Relaxed structures from a DFT study of Nb on Ge's site in GeSi3 (P-4m2)

They can include metastable forms and reference structures, such as a clean host or a free molecule. Learned potentials proposed many of the starting structures, and made any amorphous part.

A periodic cell (Ge11NbSi36, atomic moments summing to 0.6 μB), relaxed in r2SCAN:
48
Lattice="-3.8855 -7.7711 -5.4926 3.8855 -7.7711 5.4926 -7.7711 3.8855 5.4926" pbc="T T T"
Si -1.939 -9.752 -2.694
Si -5.875 -5.801 -2.7
Si -1.932 -5.783 -2.697
Si -1.92 -11.691 -1.385
Si -5.839 -7.772 -1.407
Si -1.934 -7.764 -1.415
Si -5.905 -3.867 -1.37
Si -1.963 -3.859 -1.363
Ge -3.876 -7.752 -0.028
Ge -0.003 -7.766 0.002
Ge -7.895 -3.883 0.02
Ge -3.925 -3.883 0.021
Nb -11.474 -3.868 0.165
Si -3.857 -9.698 1.345
Si 0.009 -9.713 1.393
Si -7.813 -5.845 1.399
Si -3.891 -5.835 1.399
Si 0.011 -5.832 1.395
Si -7.814 -1.925 1.392
Si -3.895 -1.941 1.404
Si -0.018 -13.438 1.532
Si -0.021 -2.074 1.517
Si -5.807 -9.675 2.645
Si -1.944 -9.725 2.731
Si -5.847 -5.832 2.727
Si -1.936 -5.83 2.738
Si -5.855 -1.947 2.725
Si -1.987 -1.981 2.797
Si -5.838 -11.661 3.876
Si -5.811 -7.786 4.046
Si -1.896 -7.783 4.06
Si 2.053 -7.787 4.058
Si -5.84 -3.892 4.071
Si -1.964 -3.918 4.12
Si -5.846 0.001 4.051
Ge -3.862 -7.789 5.446
Ge -7.738 -7.768 5.471
Ge 0.076 -7.793 5.461
Ge -3.911 -3.913 5.5
Ge 0.011 -3.899 5.487
Ge -7.769 0.001 5.48
Ge -3.911 0.006 5.464
Si -3.899 -1.935 6.849
Si -3.904 -5.872 6.86
Si 0.023 -5.856 6.852
Si -1.929 -5.882 8.145
Si -5.823 -5.855 8.226
Si -5.815 -1.943 8.224

A periodic cell (Ge23NbSi72, atomic moments summing to 0.6 μB), relaxed in r2SCAN:
96
Lattice="7.7711 0 -10.9852 3.8855 11.6566 -5.4926 7.7711 3.8855 10.9852" pbc="T T T"
Si 9.698 9.695 -13.688
Si 9.713 7.752 -12.363
Si 13.597 11.649 -12.383
Si 9.715 11.659 -12.371
Ge 7.78 3.881 -10.999
Ge 7.774 7.752 -10.987
Ge 11.66 7.764 -10.968
Ge 7.773 11.654 -10.981
Ge 11.659 11.654 -10.978
Si 7.773 5.815 -9.575
Si 11.66 5.823 -9.57
Si 7.784 9.699 -9.604
Si 11.659 9.717 -9.572
Si 15.533 13.583 -9.6
Si 7.777 2.005 -9.489
Si 5.815 1.96 -8.195
Si 9.735 1.957 -8.197
Si 5.832 5.825 -8.234
Si 9.716 5.818 -8.232
Si 9.709 9.714 -8.241
Si 13.605 9.712 -8.236
Si 13.608 13.593 -8.231
Si 5.89 11.651 -6.984
Si 5.826 3.901 -6.87
Si 9.726 3.896 -6.86
Si 5.839 7.773 -6.896
Si 9.703 7.774 -6.902
Si 13.601 7.773 -6.894
Si 9.707 11.652 -6.883
Si 13.603 11.655 -6.887
Ge 3.887 3.902 -5.481
Ge 7.774 3.883 -5.476
Ge 11.669 3.891 -5.476
Ge 7.773 7.766 -5.486
Ge 11.647 7.782 -5.512
Ge 7.762 11.651 -5.472
Ge 11.656 11.655 -5.488
Ge 15.547 11.655 -5.487
Nb 19.415 15.534 -5.493
Si 7.774 1.94 -4.074
Si 3.899 1.955 -4.099
Si 3.891 5.838 -4.08
Si 7.779 5.829 -4.074
Si 11.648 5.854 -4.106
Si 7.767 9.705 -4.077
Si 11.657 9.714 -4.089
Si 15.548 9.714 -4.086
Si 11.66 13.601 -4.085
Si 15.551 13.595 -4.077
Si 3.887 9.639 -3.991
Si 13.586 5.852 -2.783
Si 5.828 1.937 -2.736
Si 1.949 5.827 -2.743
Si 5.834 5.828 -2.736
Si 9.725 5.827 -2.737
Si 5.847 9.681 -2.706
Si 9.716 9.705 -2.744
Si 13.603 9.704 -2.749
Si 9.718 13.595 -2.743
Si 13.602 13.593 -2.744
Si 13.522 3.885 -1.505
Si 1.956 3.881 -1.404
Si 5.826 3.885 -1.396
Si 9.719 3.884 -1.393
Si 5.845 7.753 -1.363
Si 9.719 7.769 -1.389
Si 13.602 7.767 -1.402
Si 13.604 11.649 -1.406
Si 9.714 11.652 -1.403
Ge 3.887 3.879 0.008
Ge 7.774 3.885 0.005
Ge 11.663 3.882 0.019
Ge 7.788 7.759 0.026
Ge 11.665 7.769 0.006
Ge 7.765 11.642 -0.011
Ge 11.66 11.652 -0.008
Si 3.883 1.945 1.418
Si 7.783 5.822 1.422
Si 11.669 5.834 1.415
Si 7.779 9.716 1.411
Si 11.663 9.719 1.406
Si 11.66 13.594 1.394
Si 9.721 9.711 2.749
Si 9.699 13.569 2.708
Si 13.621 13.576 2.711
Si 5.834 5.822 2.754
Si 9.726 5.822 2.756
Si 5.832 3.884 4.098
Si 9.722 3.882 4.094
Si 9.722 7.774 4.095
Si 9.71 11.657 4.09
Ge 7.779 3.882 5.492
Ge 7.775 7.773 5.487
Ge 11.659 11.654 5.479
Si 7.773 5.835 6.885
Si 9.728 5.846 8.206

A periodic cell (Ge11NbSi36, atomic moments summing to 0.6 μB), relaxed in r2SCAN:
48
Lattice="-3.8855 -7.7711 -5.4926 3.8855 -7.7711 5.4926 -7.7711 3.8855 5.4926" pbc="T T T"
Nb -3.893 -7.721 -5.383
Si -1.935 -9.709 -2.678
Si -5.867 -5.775 -2.672
Si -1.922 -5.761 -2.673
Si -1.943 -11.66 -1.371
Si -5.834 -7.74 -1.367
Si -1.938 -7.735 -1.384
Si -5.886 -3.842 -1.341
Si -1.964 -3.831 -1.344
Ge -3.886 -11.634 0.027
Ge -7.784 -7.744 0.021
Ge -3.876 -7.726 0.015
Ge -0.012 -7.743 0.03
Ge -3.915 -3.851 0.044
Ge -0.003 -3.828 -0.002
Ge -7.841 -3.847 0.058
Si -3.87 -9.672 1.393
Si -0.017 -9.711 1.398
Si -7.796 -5.811 1.429
Si -3.889 -5.8 1.431
Si -0.014 -5.783 1.398
Si -7.794 -1.894 1.43
Si -3.889 -1.915 1.436
Si -0.011 -2.01 1.531
Si -0.006 -13.454 1.561
Si -5.814 -9.67 2.713
Si 1.914 -9.728 2.735
Si 1.921 -5.783 2.729
Si -1.947 -9.698 2.767
Si -5.841 -5.808 2.766
Si -1.941 -5.798 2.772
Si -5.843 -1.914 2.768
Si -1.975 -1.939 2.822
Si -5.822 -11.631 4.005
Si 1.92 -7.756 4.009
Si -5.826 -7.763 4.088
Si -1.924 -7.752 4.099
Si -5.845 -3.864 4.106
Si -1.973 -3.88 4.149
Si -5.829 0.035 4.093
Ge -7.768 -7.779 5.491
Ge -3.881 -7.752 5.491
Ge 0.035 -7.756 5.509
Ge -3.918 -3.882 5.535
Si -3.905 -5.832 6.908
Si 0.009 -5.813 6.897
Si -3.899 -1.917 6.899
Si -1.936 -5.826 8.214

A periodic cell (Ge11NbSi36, charge +1), relaxed in HSE06:
48
Lattice="-3.8855 -7.7711 -5.4926 3.8855 -7.7711 5.4926 -7.7711 3.8855 5.4926" pbc="T T T"
Si -2.04 -9.683 -2.817
Si -2.032 -5.828 -2.82
Si -5.975 -5.8 -2.699
Si -1.999 -11.645 -1.449
Si -5.888 -7.768 -1.406
Si -2.001 -7.752 -1.448
Si -5.971 -3.854 -1.392
Si -2.059 -3.892 -1.434
Ge -0.073 -3.999 -0.059
Ge -0.048 -7.773 -0.013
Ge -3.926 -7.743 -0.035
Ge -7.944 -3.87 0.019
Ge -3.995 -3.884 0.001
Nb -11.006 -3.873 0.514
Si -3.885 -9.685 1.345
Si -0.216 -13.412 1.402
Si -7.84 -5.839 1.379
Si -3.924 -5.826 1.391
Si -0.23 -2.105 1.377
Si -7.841 -1.907 1.375
Si -3.956 -1.932 1.376
Si 0.015 -9.661 1.461
Si 0.012 -5.885 1.452
Si -5.84 -9.643 2.645
Si -1.975 -9.698 2.735
Si -5.877 -5.816 2.723
Si -1.967 -5.834 2.741
Si -5.894 -1.95 2.723
Si 1.976 -9.649 2.843
Si 1.984 -5.904 2.839
Si -2.085 -1.976 2.804
Si -5.926 -11.648 3.854
Si -5.833 -7.759 4.055
Si -1.888 -7.77 4.083
Si -5.877 -3.885 4.074
Si -2.009 -3.919 4.12
Si -5.89 -0.005 4.052
Si 2.324 -7.78 4.358
Ge 0.126 -7.788 5.448
Ge -7.797 -7.649 5.431
Ge -3.876 -7.764 5.451
Ge -3.952 -3.898 5.506
Ge -0.034 -3.88 5.478
Ge -3.96 -0.001 5.469
Si -0.04 -5.852 6.83
Si -3.954 -5.85 6.874
Si -3.939 -1.934 6.873
Si -1.983 -5.885 8.143

A periodic cell (Ge11NbSi36, net moment 1 μB), relaxed in HSE06:
48
Lattice="-3.8855 -7.7711 -5.4926 3.8855 -7.7711 5.4926 -7.7711 3.8855 5.4926" pbc="T T T"
Si -1.952 -9.725 -2.744
Si -5.879 -5.793 -2.733
Si -1.895 -11.659 -1.408
Si -5.823 -7.762 -1.437
Si -1.916 -7.74 -1.448
Si -5.917 -3.859 -1.399
Si -1.951 -3.857 -1.382
Ge -3.858 -7.736 -0.065
Ge -3.858 -11.652 -0.033
Ge -7.92 -3.868 -0.014
Ge -3.93 -3.874 -0.009
Nb -11.158 -3.862 0.27
Si -3.823 -9.675 1.311
Si 0.065 -9.68 1.414
Si -7.806 -5.832 1.365
Si -3.876 -5.825 1.371
Si 0.06 -5.846 1.407
Si -7.807 -1.908 1.358
Si -3.888 -1.923 1.365
Si -0.039 -13.424 1.477
Si -0.053 -2.07 1.457
Si -5.78 -9.635 2.598
Si -1.918 -9.707 2.712
Si -5.835 -5.815 2.701
Si -1.916 -5.824 2.714
Si -9.712 -1.879 2.746
Si -5.845 -1.938 2.694
Si -1.991 -1.97 2.769
Si -5.836 -11.651 3.764
Si -5.785 -7.765 4.03
Si -1.843 -7.77 4.048
Si -5.818 -3.878 4.049
Si -5.831 0.006 4.031
Si -1.946 -3.908 4.093
Si 2.271 -7.772 4.188
Ge -3.825 -7.772 5.419
Ge 0.164 -7.788 5.412
Ge -3.895 0.015 5.438
Ge -7.71 -7.714 5.463
Ge -7.749 -3.874 5.478
Ge -3.888 -3.897 5.477
Ge -7.75 -0.028 5.469
Si -3.894 -5.858 6.834
Si 0.041 -5.858 6.802
Si -3.885 -1.922 6.83
Si -1.909 -5.896 8.092
Si -5.757 -5.798 8.272
Si -5.756 -1.969 8.267

A periodic cell (Ge11NbSi36, charge -1, net moment 2 μB), relaxed in HSE06:
48
Lattice="-3.8855 -7.7711 -5.4926 3.8855 -7.7711 5.4926 -7.7711 3.8855 5.4926" pbc="T T T"
Si -1.927 -9.738 -2.71
Si -5.843 -5.804 -2.716
Si -1.917 -5.779 -2.711
Si -1.937 -11.685 -1.399
Si -5.82 -7.767 -1.405
Si -1.928 -7.757 -1.424
Si -5.842 -3.876 -1.371
Si -1.927 -3.853 -1.378
Nb -0.01 -15.527 0.014
Ge -7.763 -7.776 -0.001
Ge -3.862 -7.758 -0.018
Ge -0.009 -7.771 0.003
Ge -7.788 -3.871 0.011
Ge -3.878 -3.879 0.01
Si -3.867 -9.696 1.373
Si -0.009 -9.74 1.356
Si -7.783 -5.83 1.394
Si -3.885 -5.829 1.4
Si -0.006 -5.808 1.356
Si -7.779 -1.928 1.4
Si -3.876 -1.939 1.401
Si 0.012 -13.536 1.502
Si 0.006 -1.988 1.492
Si -5.803 -9.704 2.71
Si -1.935 -9.723 2.741
Si 1.912 -9.745 2.708
Si -5.838 -5.836 2.742
Si -1.935 -5.828 2.74
Si 1.914 -5.818 2.709
Si -5.828 -1.935 2.742
Si -1.954 -1.969 2.785
Si -5.781 -11.659 4.01
Si 1.891 -7.785 3.991
Si -5.831 -7.784 4.077
Si -1.943 -7.778 4.079
Si -5.838 -3.887 4.081
Si -1.97 -3.906 4.115
Si -5.817 0.01 4.079
Ge -7.774 -7.813 5.481
Ge -3.887 -7.772 5.477
Ge 0.012 -7.787 5.463
Ge -3.908 -3.905 5.509
Ge 0.001 -3.889 5.492
Ge -7.759 0.044 5.489
Si 0.015 -5.851 6.863
Si -3.895 -5.848 6.893
Si -3.891 -1.948 6.888
Si -1.916 -5.842 8.201

A periodic cell (Ge11NbSi36, charge -3), relaxed in HSE06:
48
Lattice="-3.8855 -7.7711 -5.4926 3.8855 -7.7711 5.4926 -7.7711 3.8855 5.4926" pbc="T T T"
Si -1.936 -9.735 -2.694
Si -5.823 -5.794 -2.698
Si -1.922 -5.756 -2.689
Si -1.919 -11.685 -1.394
Si -5.816 -7.752 -1.395
Si -1.923 -7.743 -1.43
Si -5.854 -3.862 -1.356
Si -1.905 -3.831 -1.368
Ge -3.872 -11.654 0.007
Ge 0.005 -11.745 0.021
Ge -7.755 -7.765 0.014
Ge -0.024 -7.755 0.02
Ge -3.85 -7.743 -0.012
Ge -7.804 -3.857 0.028
Ge -3.867 -3.862 0.014
Ge 0.021 -3.767 0.036
Si -0.015 -9.75 1.334
Si -0.011 -5.771 1.339
Si -3.869 -9.679 1.375
Si -7.789 -5.82 1.414
Si -3.884 -5.815 1.411
Si -7.785 -1.919 1.421
Si -3.859 -1.933 1.429
Si 0.02 -13.623 1.503
Si 0.032 -1.829 1.451
Si 1.901 -9.757 2.696
Si -5.797 -9.716 2.729
Si 1.902 -5.799 2.704
Si -1.927 -9.709 2.752
Si -5.841 -5.84 2.763
Si -1.926 -5.817 2.754
Si -5.824 -1.918 2.762
Si -1.909 -1.949 2.792
Si 1.842 -7.788 3.948
Si -5.829 -11.656 4.066
Si -5.836 -7.791 4.087
Si -1.933 -7.768 4.097
Si -5.85 -3.88 4.093
Si -1.97 -3.889 4.123
Si -5.82 0.028 4.092
Nb 3.792 -7.707 5.429
Ge -3.887 -7.765 5.49
Ge 0.024 -7.786 5.487
Ge -3.908 -3.9 5.519
Si -3.889 -5.84 6.907
Si 0.026 -5.845 6.877
Si -3.89 -1.938 6.9
Si -1.905 -5.821 8.22

A periodic cell (Ge11NbSi36, charge -2, net moment 1 μB), relaxed in HSE06:
48
Lattice="-3.8855 -7.7711 -5.4926 3.8855 -7.7711 5.4926 -7.7711 3.8855 5.4926" pbc="T T T"
Si -1.931 -9.739 -2.7
Si -5.832 -5.806 -2.715
Si -1.922 -5.777 -2.703
Si -1.929 -11.689 -1.398
Si -5.812 -7.766 -1.409
Si -1.928 -7.755 -1.43
Si -5.84 -3.872 -1.377
Si -1.914 -3.849 -1.38
Ge -0.001 -11.734 0.011
Ge -7.751 -7.774 0.007
Ge -3.857 -7.753 -0.016
Ge -0.02 -7.77 0.011
Ge -7.781 -3.871 0.015
Ge -3.873 -3.88 0.009
Si -0.014 -9.75 1.339
Si -0.012 -5.799 1.342
Si -3.869 -9.69 1.372
Si -7.787 -5.828 1.402
Si -3.887 -5.83 1.405
Si -7.781 -1.93 1.408
Si -3.874 -1.944 1.409
Si 0.014 -13.621 1.496
Si 0.012 -1.906 1.484
Si 1.902 -9.758 2.699
Si -5.803 -9.7 2.714
Si -1.931 -9.716 2.742
Si -1.932 -5.835 2.744
Si 1.902 -5.808 2.705
Si -5.842 -5.844 2.753
Si -1.941 -1.964 2.785
Si -5.828 -1.928 2.752
Si -5.768 -11.659 4.003
Si 1.86 -7.789 3.952
Si -5.832 -7.789 4.085
Si -1.937 -7.779 4.085
Si -5.852 -3.886 4.082
Si -1.975 -3.908 4.108
Si -5.814 0.014 4.09
Ge -3.883 -7.772 5.485
Ge 0.016 -7.792 5.473
Ge -3.914 -3.905 5.51
Ge 0 -3.888 5.491
Ge -7.754 0.077 5.511
Si 0.02 -5.851 6.865
Si -3.893 -5.845 6.899
Si -3.895 -1.949 6.891
Si -1.91 -5.845 8.207
Nb -3.917 -3.872 10.922

A periodic cell (Ge11NbSi36, charge +1), relaxed in DD-RSH-CAM:
48
Lattice="-3.8855 -7.7711 -5.4926 3.8855 -7.7711 5.4926 -7.7711 3.8855 5.4926" pbc="T T T"
Si -2.045 -9.683 -2.823
Si -2.035 -5.828 -2.826
Si -5.977 -5.801 -2.7
Si -1.998 -11.643 -1.457
Si -2.002 -7.751 -1.458
Si -5.887 -7.769 -1.411
Si -5.975 -3.854 -1.396
Si -2.062 -3.894 -1.441
Ge -0.075 -4.001 -0.061
Ge -0.049 -7.773 -0.014
Ge -3.924 -7.743 -0.036
Ge -7.95 -3.87 0.019
Ge -3.998 -3.885 0
Nb -11.004 -3.873 0.52
Si -0.219 -13.416 1.401
Si -3.884 -9.685 1.35
Si -7.84 -5.838 1.384
Si -3.924 -5.826 1.397
Si -0.234 -2.1 1.374
Si -7.842 -1.906 1.379
Si -3.956 -1.931 1.378
Si 0.018 -9.66 1.469
Si 0.015 -5.886 1.46
Si -5.84 -9.645 2.647
Si -1.974 -9.699 2.736
Si -5.878 -5.817 2.723
Si -1.966 -5.834 2.742
Si -5.893 -1.949 2.722
Si 1.985 -5.908 2.847
Si -2.086 -1.975 2.803
Si 1.977 -9.646 2.85
Si -5.938 -11.648 3.857
Si -5.831 -7.76 4.05
Si -5.89 -0.004 4.047
Si -1.882 -7.77 4.078
Si -5.877 -3.885 4.068
Si -2.009 -3.918 4.115
Si 2.341 -7.781 4.365
Ge -3.871 -7.763 5.45
Ge 0.135 -7.788 5.444
Ge -7.795 -7.647 5.43
Ge -3.953 -3.898 5.507
Ge -0.033 -3.879 5.477
Ge -3.96 -0.001 5.47
Si -0.042 -5.852 6.832
Si -3.956 -5.85 6.881
Si -3.941 -1.935 6.88
Si -1.984 -5.884 8.143

A periodic cell (Ge11NbSi36, net moment 1 μB), relaxed in DD-RSH-CAM:
48
Lattice="-3.8855 -7.7711 -5.4926 3.8855 -7.7711 5.4926 -7.7711 3.8855 5.4926" pbc="T T T"
Si -1.956 -9.723 -2.748
Si -5.881 -5.795 -2.734
Si -1.914 -7.739 -1.457
Si -1.894 -11.657 -1.415
Si -5.822 -7.762 -1.442
Si -5.924 -3.86 -1.403
Si -1.954 -3.858 -1.387
Ge -3.856 -7.735 -0.066
Ge -3.857 -11.652 -0.033
Ge -7.929 -3.868 -0.014
Ge -3.934 -3.875 -0.009
Nb -11.15 -3.86 0.278
Si -3.823 -9.674 1.316
Si 0.068 -9.68 1.421
Si -7.807 -5.831 1.37
Si -3.876 -5.825 1.377
Si 0.064 -5.845 1.414
Si -7.808 -1.907 1.361
Si -3.889 -1.922 1.367
Si -0.043 -13.429 1.477
Si -0.057 -2.063 1.454
Si -5.78 -9.636 2.599
Si -1.918 -9.708 2.713
Si -5.836 -5.815 2.7
Si -1.914 -5.824 2.714
Si -9.715 -1.879 2.742
Si -5.845 -1.937 2.692
Si -1.993 -1.969 2.767
Si -5.85 -11.652 3.763
Si -5.782 -7.765 4.025
Si -1.836 -7.77 4.043
Si -5.819 -3.877 4.042
Si -5.831 0.006 4.025
Si -1.947 -3.908 4.088
Si 2.293 -7.773 4.193
Ge -3.821 -7.771 5.417
Ge 0.176 -7.788 5.407
Ge -3.895 0.015 5.439
Ge -7.709 -7.715 5.462
Ge -7.75 -3.874 5.479
Ge -3.89 -3.898 5.478
Ge -7.751 -0.027 5.467
Si -3.897 -5.858 6.84
Si 0.04 -5.859 6.804
Si -3.887 -1.922 6.837
Si -1.91 -5.897 8.092
Si -5.756 -5.795 8.279
Si -5.754 -1.973 8.274

A periodic cell (Ge11NbSi36, charge -1, net moment 2 μB), relaxed in DD-RSH-CAM:
48
Lattice="-3.8855 -7.7711 -5.4926 3.8855 -7.7711 5.4926 -7.7711 3.8855 5.4926" pbc="T T T"
Nb -3.896 -7.755 -5.477
Si -1.928 -9.737 -2.711
Si -5.844 -5.805 -2.717
Si -1.918 -5.779 -2.712
Si -1.938 -11.684 -1.405
Si -5.819 -7.768 -1.41
Si -1.927 -7.756 -1.431
Si -5.845 -3.878 -1.375
Si -1.928 -3.853 -1.382
Ge -3.861 -7.758 -0.018
Ge -0.009 -7.772 0.004
Ge -7.793 -3.871 0.012
Ge -3.879 -3.88 0.011
Si -3.868 -9.695 1.379
Si -0.009 -9.743 1.36
Si -7.784 -5.831 1.399
Si -3.885 -5.83 1.406
Si -0.006 -5.805 1.36
Si -7.78 -1.927 1.404
Si -3.876 -1.938 1.405
Si 0.011 -13.543 1.503
Si 0.006 -1.98 1.492
Si -5.805 -9.706 2.712
Si -1.934 -9.725 2.742
Si 1.912 -9.745 2.71
Si -5.839 -5.836 2.743
Si -1.934 -5.827 2.74
Si 1.914 -5.819 2.711
Si -5.828 -1.935 2.74
Si -1.954 -1.968 2.784
Si -5.791 -11.659 4.011
Si 1.902 -7.786 3.99
Si -5.829 -7.785 4.071
Si -1.94 -7.778 4.073
Si -5.839 -3.886 4.075
Si -1.971 -3.905 4.11
Si -5.816 0.01 4.072
Ge -7.773 -7.818 5.48
Ge -3.885 -7.771 5.476
Ge 0.017 -7.786 5.462
Ge -3.909 -3.906 5.51
Ge 0 -3.888 5.492
Ge -7.758 0.049 5.488
Ge -3.877 -0.006 5.492
Si 0.015 -5.851 6.868
Si -3.895 -5.849 6.9
Si -3.891 -1.949 6.894
Si -1.917 -5.841 8.203

A periodic cell (Ge11NbSi36, charge -3), relaxed in DD-RSH-CAM:
48
Lattice="-3.8855 -7.7711 -5.4926 3.8855 -7.7711 5.4926 -7.7711 3.8855 5.4926" pbc="T T T"
Si -1.935 -9.733 -2.693
Si -5.823 -5.796 -2.696
Si -1.921 -5.756 -2.689
Si -1.92 -11.685 -1.398
Si -5.815 -7.753 -1.399
Si -1.922 -7.742 -1.435
Si -5.857 -3.862 -1.362
Si -1.908 -3.83 -1.371
Ge 0.006 -11.753 0.019
Ge -3.874 -11.653 0.008
Ge -7.755 -7.765 0.014
Ge -0.023 -7.756 0.022
Ge -3.85 -7.742 -0.011
Ge -7.807 -3.858 0.03
Ge -3.87 -3.864 0.016
Ge 0.021 -3.76 0.035
Si -0.015 -9.754 1.338
Si -0.011 -5.768 1.343
Si -3.87 -9.679 1.381
Si -7.787 -5.822 1.419
Si -3.884 -5.816 1.418
Si -7.785 -1.918 1.424
Si -3.859 -1.935 1.434
Si 0.02 -13.631 1.506
Si 0.034 -1.82 1.453
Si 1.904 -9.758 2.697
Si -5.8 -9.717 2.732
Si 1.903 -5.798 2.705
Si -1.927 -9.71 2.752
Si -5.841 -5.842 2.765
Si -1.925 -5.817 2.755
Si -5.825 -1.918 2.762
Si -1.907 -1.947 2.791
Si 1.844 -7.787 3.945
Si -5.835 -11.657 4.064
Si -5.834 -7.792 4.083
Si -1.928 -7.769 4.09
Si -5.851 -3.88 4.086
Si -1.97 -3.888 4.116
Si -5.819 0.028 4.087
Nb 3.789 -7.704 5.423
Ge -3.883 -7.763 5.488
Ge 0.028 -7.786 5.49
Ge -3.909 -3.899 5.517
Si -3.888 -5.839 6.909
Si 0.026 -5.843 6.883
Si -3.891 -1.939 6.903
Si -1.906 -5.822 8.221

A periodic cell (Ge11NbSi36, charge -2, net moment 1 μB), relaxed in DD-RSH-CAM:
48
Lattice="-3.8855 -7.7711 -5.4926 3.8855 -7.7711 5.4926 -7.7711 3.8855 5.4926" pbc="T T T"
Si -1.931 -9.738 -2.699
Si -5.832 -5.807 -2.714
Si -1.922 -5.776 -2.703
Si -1.931 -11.69 -1.403
Si -5.811 -7.766 -1.415
Si -1.927 -7.754 -1.436
Si -5.843 -3.871 -1.381
Si -1.918 -3.848 -1.383
Ge 0.001 -11.741 0.009
Ge -7.751 -7.774 0.007
Ge -3.857 -7.752 -0.016
Ge -0.02 -7.77 0.012
Ge -7.785 -3.871 0.017
Ge -3.875 -3.881 0.012
Si -0.015 -9.754 1.343
Si -0.012 -5.795 1.346
Si -3.869 -9.69 1.376
Si -7.787 -5.829 1.408
Si -3.887 -5.831 1.412
Si -7.781 -1.929 1.412
Si -3.874 -1.944 1.414
Si 0.013 -13.627 1.499
Si 0.011 -1.9 1.487
Si 1.903 -9.758 2.699
Si -5.804 -9.701 2.715
Si -1.931 -9.717 2.743
Si -1.932 -5.834 2.745
Si 1.903 -5.808 2.706
Si -5.842 -5.845 2.754
Si -1.942 -1.963 2.786
Si -5.829 -1.927 2.752
Si -5.772 -11.659 4
Si 1.866 -7.789 3.95
Si -5.83 -7.79 4.08
Si -1.933 -7.78 4.078
Si -5.853 -3.886 4.075
Si -1.976 -3.908 4.103
Si -5.812 0.015 4.083
Ge -3.88 -7.772 5.484
Ge 0.019 -7.792 5.475
Ge -3.915 -3.905 5.51
Ge -0.001 -3.887 5.493
Ge -7.753 0.084 5.508
Si 0.021 -5.851 6.87
Si -3.893 -5.845 6.903
Si -3.895 -1.95 6.895
Si -1.911 -5.845 8.207
Nb -3.915 -3.872 10.918

A periodic cell (Ge11NbSi36, net moment 1 μB), relaxed in HSE06:
48
Lattice="-3.8855 -7.7711 -5.4926 3.8855 -7.7711 5.4926 -7.7711 3.8855 5.4926" pbc="T T T"
Nb -3.905 -7.73 -5.373
Si -1.928 -9.709 -2.674
Si -5.86 -5.769 -2.665
Si -1.921 -5.762 -2.67
Si -1.946 -11.658 -1.372
Si -5.834 -7.739 -1.368
Si -1.942 -7.736 -1.378
Si -5.885 -3.838 -1.333
Si -1.965 -3.826 -1.346
Ge -3.887 -11.637 0.029
Ge -7.787 -7.738 0.016
Ge -3.881 -7.732 0.022
Ge -0.007 -7.747 0.029
Ge -3.912 -3.857 0.047
Ge -0.003 -3.832 -0.002
Ge -7.848 -3.85 0.058
Si -3.878 -9.679 1.401
Si -0.025 -9.712 1.398
Si -7.793 -5.811 1.43
Si -3.893 -5.804 1.432
Si -0.02 -5.786 1.395
Si -7.793 -1.896 1.429
Si -3.886 -1.915 1.428
Si -0.01 -2.024 1.546
Si -0.002 -13.453 1.551
Si -5.828 -9.67 2.722
Si 1.915 -9.729 2.723
Si 1.918 -5.779 2.723
Si -1.953 -9.697 2.771
Si -5.842 -5.804 2.767
Si -1.945 -5.793 2.773
Si -5.839 -1.913 2.762
Si -1.98 -1.94 2.825
Si -5.837 -11.637 4.011
Si 1.93 -7.756 3.998
Si -5.816 -7.757 4.089
Si -1.917 -7.75 4.096
Si -5.84 -3.86 4.105
Si -5.833 0.033 4.089
Si -1.97 -3.878 4.151
Ge -7.766 -7.769 5.482
Ge -3.871 -7.753 5.49
Ge 0.042 -7.755 5.506
Ge -3.914 -3.879 5.534
Si -3.899 -5.834 6.902
Si 0.021 -5.814 6.899
Si -3.901 -1.911 6.893
Si -1.931 -5.829 8.209

A periodic cell (Ge11NbSi36, net moment 1 μB), relaxed in DD-RSH-CAM:
48
Lattice="-3.8855 -7.7711 -5.4926 3.8855 -7.7711 5.4926 -7.7711 3.8855 5.4926" pbc="T T T"
Si -3.902 -5.784 -3.741
Si -1.98 -9.678 -2.742
Si -5.923 -5.777 -2.602
Si -1.871 -5.769 -2.603
Si -1.979 -11.664 -1.428
Si -1.922 -7.768 -1.367
Si -5.847 -7.763 -1.347
Si -5.86 -3.825 -1.312
Si -1.916 -3.816 -1.315
Ge -0.028 -11.816 -0.021
Ge -3.888 -11.64 0.011
Ge 0.002 -7.788 0.048
Ge -3.875 -7.737 0.02
Ge -7.788 -7.765 0.052
Ge -7.779 -3.857 0.097
Ge -3.887 -3.853 0.055
Ge 0.021 -3.728 0.055
Si 0.005 -1.663 1.333
Si -0.028 -9.808 1.393
Si -3.875 -9.69 1.394
Si -3.892 -5.812 1.436
Si -0.016 -5.773 1.393
Si -7.785 -1.9 1.45
Si -7.787 -5.824 1.453
Si -3.894 -1.917 1.455
Si 1.914 -9.767 2.705
Si -5.804 -9.731 2.739
Si 1.903 -5.834 2.74
Si -1.912 -1.885 2.742
Si -1.954 -9.712 2.767
Si -5.841 -5.836 2.785
Si -1.941 -5.795 2.765
Si -5.843 -1.933 2.794
Si 1.777 -7.831 4.015
Si -5.731 -11.691 4.057
Si -5.827 -7.808 4.094
Si -1.963 -7.753 4.085
Si -5.837 -3.889 4.116
Si -1.938 -3.841 4.084
Si -5.833 0.014 4.116
Nb -7.818 -11.171 5.289
Ge -3.895 -7.763 5.503
Ge -0.055 -7.767 5.531
Ge -3.88 -3.874 5.505
Si -3.883 -5.824 6.9
Si 0.006 -5.811 6.896
Si -3.897 -1.947 6.925
Si -1.926 -5.854 8.228
